Relaxed crystal structures

Cs2TlYI6 (Fm-3m), relaxed in r2SCAN:
{"group": "Fm-3m", "cell": {"a": 12.722}, "sites": [["Cs", "8c", 0.25, 0.25, 0.25], ["Tl", "4a", 0, 0, 0], ["Y", "4b", 0.5, 0.5, 0.5], ["I", "24e", 0.263, 0, 0]]}

CsAgI3 (I4/mmm), relaxed in r2SCAN:
{"group": "I4/mmm", "cell": {"a": 8.245, "c": 12.191}, "sites": [["Cs", "4d", 0, 0.5, 0.25], ["Ag", "2a", 0, 0, 0], ["Ag", "2b", 0, 0, 0.5], ["I", "8h", 0.2356, 0.2356, 0], ["I", "4e", 0, 0, 0.2768]]}

Cs2GeI6 (Fm-3m), relaxed in r2SCAN:
{"group": "Fm-3m", "cell": {"a": 11.643}, "sites": [["Cs", "8c", 0.25, 0.25, 0.25], ["Ge", "4a", 0, 0, 0], ["I", "24e", 0.2383, 0, 0]]}

Cs2NiI6 (Fm-3m), relaxed in r2SCAN:
{"group": "Fm-3m", "cell": {"a": 11.394}, "sites": [["Cs", "8c", 0.25, 0.25, 0.25], ["Ni", "4a", 0, 0, 0], ["I", "24e", 0.2319, 0, 0]]}

Cs2SbI6 (Fm-3m), relaxed in r2SCAN:
{"group": "Fm-3m", "cell": {"a": 11.814}, "sites": [["Cs", "8c", 0.25, 0.25, 0.25], ["Sb", "4a", 0, 0, 0], ["I", "24e", 0.2488, 0, 0]]}

Cs2PdI5 (P4/mmm), relaxed in r2SCAN:
{"group": "P4/mmm", "cell": {"a": 8.208, "c": 11.098}, "sites": [["Cs", "4i", 0, 0.5, 0.2588], ["Pd", "1a", 0, 0, 0], ["Pd", "1d", 0.5, 0.5, 0.5], ["I", "4j", 0.2348, 0.2348, 0], ["I", "2g", 0, 0, 0.2438], ["I", "4k", 0.2727, 0.2727, 0.5]]}

CsSnI3 (Pnma), relaxed in r2SCAN:
{"group": "Pnma", "cell": {"a": 8.864, "b": 12.43, "c": 8.582}, "sites": [["Cs", "4c", 0.06, 0.25, 0.9808], ["Sn", "4b", 0, 0, 0.5], ["I", "4c", 0.4986, 0.25, 0.0583], ["I", "8d", 0.2944, 0.0299, 0.7032]]}
